Relaxed point defects in Zn3BeO4 (I-42m)

Each is one defect in a periodic cell, named by the atoms that it adds and removes. Nearby atoms may have rearranged, and its site needn't be the most stable one. Unless it was free, the lattice is the bulk crystal's, which may come from another functional.

As in place of one O atom (AsBe10O39Zn30, charge +1, atomic moments summing to 1.4 μB), loosely relaxed in r2SCAN:
80
Lattice="-4.3749 0 8.6165 -8.7497 4.3749 0 -6.5623 -6.5623 -4.3083" pbc="T T T"
Zn -15.304 -2.171 -4.252
O -7.864 -5.333 -3.389
O -9.732 -3.418 -3.358
Zn -6.767 -4.099 -2.43
Zn -12.855 -2.418 -2.444
Zn -10.897 -4.45 -2.159
Zn -8.813 -2.155 -2.163
Zn -10.952 0.012 -2.164
O -11.862 -3.177 -0.96
O -7.551 -3.122 -0.958
O -5.586 -1.256 -0.967
O -9.997 -1.209 -0.962
As -14.247 -1.129 -1.048
O -7.517 1.18 -1.001
O -11.79 1.335 -0.988
O -9.959 -5.617 -0.933
Zn -8.753 -4.38 0.01
Be -10.908 -2.172 0.016
Be -6.549 -2.159 0.015
Zn -8.763 0.012 0.002
Zn -4.365 -0.043 0.012
Be -6.57 2.108 -0.044
Be -10.872 2.254 0.009
Zn -12.889 0.246 0.178
Be -15.62 -2.49 0.261
O -7.524 -1.2 0.944
O -7.532 3.057 0.9
O -14.404 -3.202 1.004
O -9.958 -3.149 0.961
O -5.599 -3.058 1.029
O -16.332 -1.285 1.016
O -11.806 -1.222 1.026
O -3.117 -1.219 0.988
O -5.592 1.205 0.952
O -9.953 1.26 0.967
Zn -13.116 -2.169 2.108
Zn -8.726 -2.175 2.138
Zn -15.303 0.013 2.12
Zn -10.937 -4.355 2.159
Zn -17.602 -2.219 2.23
Zn -4.359 -2.121 2.216
Zn -10.868 0.046 2.185
Zn -6.572 0.003 2.16
Zn -2.162 0.001 2.186
Zn -8.745 2.198 2.189
O -16.554 -3.44 3.343
O -12.193 -3.41 3.335
O -7.777 -3.41 3.315
O -14.085 -0.961 3.297
O -9.662 -0.942 3.339
O -12.196 0.922 3.327
O -9.73 -5.311 3.382
O -5.344 -0.924 3.376
O -7.779 0.978 3.364
O -9.824 3.297 3.427
Zn -15.264 -2.206 4.205
Zn -10.957 -2.12 4.2
Be -13.177 -4.381 4.264
Be -8.733 -4.347 4.264
Zn -6.563 -2.187 4.298
Be -13.153 -0.017 4.287
Be -8.724 0.001 4.317
Be -4.383 0.007 4.335
Zn -6.55 2.179 4.319
Zn -11.054 2.082 4.39
O -9.695 -3.34 5.188
O -16.484 -0.951 5.188
O -12.19 -0.984 5.244
O -14.091 0.949 5.249
O -7.764 -0.948 5.267
O -9.731 0.915 5.274
O -5.321 0.981 5.284
O -12.201 3.399 5.301
Zn -8.722 -2.182 6.443
Zn -10.953 -0.073 6.457
Zn -6.536 -0.008 6.463
Zn -8.793 2.087 6.502
Zn -13.165 2.152 6.486
O -5.555 -1.179 7.675
O -7.538 1.196 7.65

As in place of one O atom (AsBe10O39Zn30, charge +3), loosely relaxed in r2SCAN:
80
Lattice="-4.3749 0 8.6165 -8.7497 4.3749 0 -6.5623 -6.5623 -4.3083" pbc="T T T"
Zn -6.579 -6.487 -4.237
O -7.82 -5.308 -3.291
O -9.774 -3.414 -3.349
Zn -12.9 -2.358 -2.307
Zn -10.938 -4.434 -2.154
Zn -6.627 -4.244 -2.218
Zn -8.88 -2.09 -2.236
O -7.676 -3.008 -1.053
O -11.791 1.334 -1.105
O -9.963 -5.643 -0.985
O -10.12 -1.168 -0.953
O -5.663 -1.207 -0.975
O -7.555 1.247 -0.983
O -11.914 -3.171 -0.903
Zn -8.726 -4.403 -0.147
Be -6.739 -2.075 -0.102
As -14.328 -0.332 -0.116
Zn -8.767 0.019 -0.042
Zn -4.434 -0.005 -0.006
Be -6.597 2.157 -0.01
Be -10.9 2.291 -0.048
Be -10.828 -2.359 0.07
Zn -11.888 -0.108 0.056
Be -15.551 -2.627 0.206
O -15.902 -1.127 0.686
O -5.823 -3.178 0.829
O -9.856 -3.302 0.939
O -7.597 -1.192 0.949
O -3.184 -1.248 0.906
O -10.069 1.187 0.935
O -14.372 -3.252 0.966
O -5.641 1.244 0.958
O -7.552 3.157 0.975
O -11.571 -1.487 1.252
Zn -10.968 -4.371 2.143
Zn -13.14 -2.228 2.139
Zn -8.787 -2.194 2.145
Zn -4.416 -2.215 2.052
Zn -6.587 -0.011 2.134
Zn -2.222 -0.049 2.112
Zn -8.764 2.119 2.117
Zn -17.715 -2.301 2.3
Zn -15.383 0.031 2.354
Zn -10.802 0.002 2.37
O -12.225 0.946 3.248
O -16.563 -3.421 3.323
O -14.099 -0.983 3.314
O -5.32 -0.98 3.271
O -7.814 0.94 3.333
O -9.747 3.34 3.329
O -9.716 -5.302 3.353
O -12.199 -3.453 3.357
O -7.825 -3.365 3.397
O -9.64 -1.016 3.444
Zn -15.307 -2.221 4.244
Be -13.159 -4.375 4.324
Be -8.795 -4.33 4.314
Zn -10.995 -2.19 4.284
Zn -6.588 -2.082 4.3
Be -13.134 0.014 4.25
Be -8.726 -0.01 4.349
Be -4.373 -0.016 4.267
Zn -11.028 2.097 4.292
Zn -6.562 2.083 4.307
O -9.734 -3.378 5.239
O -16.567 -0.965 5.237
O -12.207 -0.921 5.22
O -14.056 1.029 5.166
O -9.741 0.964 5.249
O -12.134 3.415 5.232
O -7.77 -0.913 5.326
O -5.308 0.921 5.254
Zn -15.27 0.048 6.242
Zn -8.81 -2.142 6.437
Zn -10.982 0.008 6.432
Zn -13.162 2.198 6.446
Zn -6.536 0.028 6.499
Zn -8.774 2.066 6.521
O -5.534 -1.166 7.684
O -7.534 1.202 7.705

As in place of one O atom (AsBe10O39Zn30, atomic moments summing to 0.7 μB), relaxed in r2SCAN:
80
Lattice="-4.3749 0 8.6165 -8.7497 4.3749 0 -6.5623 -6.5623 -4.3083" pbc="T T T"
Zn -6.538 -6.511 -4.221
O -7.86 -5.307 -3.371
O -9.747 -3.418 -3.364
Zn -6.63 -4.138 -2.415
Zn -12.889 -2.327 -2.444
Zn -10.912 -4.443 -2.155
Zn -8.803 -2.182 -2.164
Zn -10.967 0.005 -2.168
O -11.876 -3.165 -0.978
O -7.542 -3.125 -0.971
O -5.583 -1.259 -0.969
As -14.288 -1.186 -0.976
O -9.998 -1.212 -0.972
O -7.527 1.178 -0.993
O -11.77 1.356 -0.992
O -9.96 -5.622 -0.94
Zn -13.138 -4.354 0.011
Zn -8.72 -4.406 0.005
Be -10.915 -2.18 0.003
Be -6.553 -2.168 0.006
Zn -4.364 -0.061 0.026
Zn -8.775 0.01 0.004
Be -6.577 2.108 -0.024
Be -10.861 2.267 0.014
Zn -12.908 0.232 0.126
Be -15.527 -2.447 0.242
O -9.957 -3.165 0.936
O -7.53 -1.2 0.936
O -7.529 3.061 0.911
O -5.594 -3.045 1.025
O -11.797 -1.229 1.023
O -3.105 -1.219 1.004
O -5.598 1.188 0.957
O -9.945 1.27 0.97
O -14.424 -3.284 1.091
O -16.363 -1.307 1.065
Zn -10.941 -4.352 2.15
Zn -13.129 -2.186 2.078
Zn -8.745 -2.18 2.117
Zn -15.289 -0.005 2.09
Zn -17.606 -2.232 2.244
Zn -4.356 -2.126 2.216
Zn -6.588 -0.002 2.167
Zn -2.124 0.002 2.201
Zn -10.891 0.058 2.173
Zn -8.747 2.229 2.206
O -12.198 -3.411 3.329
O -7.758 -3.397 3.275
O -14.07 -0.963 3.287
O -9.665 -0.929 3.313
O -12.2 0.927 3.338
O -9.732 -5.296 3.375
O -16.569 -3.459 3.365
O -5.345 -0.922 3.372
O -7.786 0.98 3.363
O -9.837 3.277 3.461
Be -8.72 -4.32 4.234
Zn -15.264 -2.211 4.183
Zn -10.97 -2.108 4.188
Be -13.173 -4.381 4.277
Zn -6.565 -2.188 4.286
Be -13.159 -0.017 4.285
Be -8.733 -0.001 4.31
Be -4.387 0.012 4.335
Zn -11.053 2.088 4.407
O -9.666 -3.274 5.117
O -16.452 -0.924 5.133
O -12.202 -0.982 5.245
O -7.756 -0.942 5.26
O -9.748 0.883 5.28
O -14.095 0.954 5.252
O -5.334 0.989 5.272
O -12.224 3.398 5.309
Zn -8.72 -2.185 6.436
Zn -10.968 -0.083 6.467
Zn -6.534 -0.002 6.464
Zn -8.82 2.039 6.534
Zn -13.175 2.157 6.496
O -5.54 -1.156 7.693
O -7.533 1.172 7.679

As in place of one O atom (AsBe10O39Zn30, charge +2, atomic moments summing to 0.7 μB), loosely relaxed in r2SCAN:
80
Lattice="-4.3749 0 8.6165 -8.7497 4.3749 0 -6.5623 -6.5623 -4.3083" pbc="T T T"
Zn -6.543 -6.471 -4.23
O -9.785 -3.414 -3.357
O -7.843 -5.313 -3.307
Zn -12.897 -2.341 -2.307
Zn -10.958 -4.428 -2.158
Zn -6.637 -4.293 -2.215
Zn -8.859 -2.122 -2.234
O -11.647 1.406 -1.168
O -10.007 -5.649 -1.003
O -7.678 -3.073 -1.045
O -10.092 -1.176 -0.953
O -5.66 -1.248 -0.982
O -7.556 1.227 -0.974
O -11.919 -3.154 -0.897
As -14.104 -0.353 -0.261
Zn -8.733 -4.464 -0.094
Be -6.724 -2.145 -0.103
Be -10.856 2.323 -0.052
Zn -11.802 -0.064 0
Zn -8.749 0.008 -0.015
Zn -4.443 -0.019 -0.013
Be -6.598 2.161 -0.013
Be -10.82 -2.348 0.082
Be -15.593 -2.456 0.257
O -5.804 -3.263 0.803
O -9.867 -3.302 0.94
O -3.185 -1.259 0.903
O -7.576 -1.235 0.943
O -10.027 1.215 0.948
O -14.404 -3.19 0.985
O -16.356 -1.3 1.022
O -5.649 1.228 0.955
O -7.545 3.155 0.997
O -11.53 -1.45 1.258
Zn -4.431 -2.251 2.035
Zn -10.972 -4.385 2.143
Zn -13.121 -2.174 2.119
Zn -8.78 -2.215 2.15
Zn -6.603 -0.015 2.133
Zn -2.239 -0.044 2.118
Zn -17.648 -2.223 2.219
Zn -8.768 2.175 2.167
Zn -15.434 -0.048 2.257
Zn -10.783 0.026 2.369
O -5.337 -0.998 3.249
O -16.593 -3.43 3.34
O -12.215 -3.446 3.341
O -14.1 -0.961 3.311
O -7.816 0.949 3.339
O -12.2 0.962 3.257
O -9.731 -5.294 3.368
O -7.802 -3.384 3.389
O -9.633 -1.021 3.442
O -9.745 3.406 3.358
Zn -15.311 -2.224 4.212
Be -13.126 0.02 4.242
Be -13.175 -4.376 4.308
Be -8.789 -4.334 4.302
Zn -10.988 -2.207 4.275
Zn -6.581 -2.106 4.294
Be -4.403 -0.027 4.262
Zn -6.602 2.136 4.329
Zn -11.029 2.156 4.315
Be -8.727 -0.011 4.351
O -9.735 -3.388 5.249
O -16.552 -0.963 5.23
O -12.2 -0.937 5.219
O -5.344 0.939 5.237
O -14.027 1.032 5.165
O -9.751 0.966 5.246
O -12.199 3.41 5.239
O -7.77 -0.921 5.317
Zn -15.233 0.033 6.217
Zn -8.772 -2.178 6.45
Zn -10.975 -0.004 6.434
Zn -6.543 0.024 6.494
Zn -8.799 2.103 6.508
Zn -13.156 2.215 6.467
O -5.503 -1.115 7.698
O -7.559 1.203 7.688
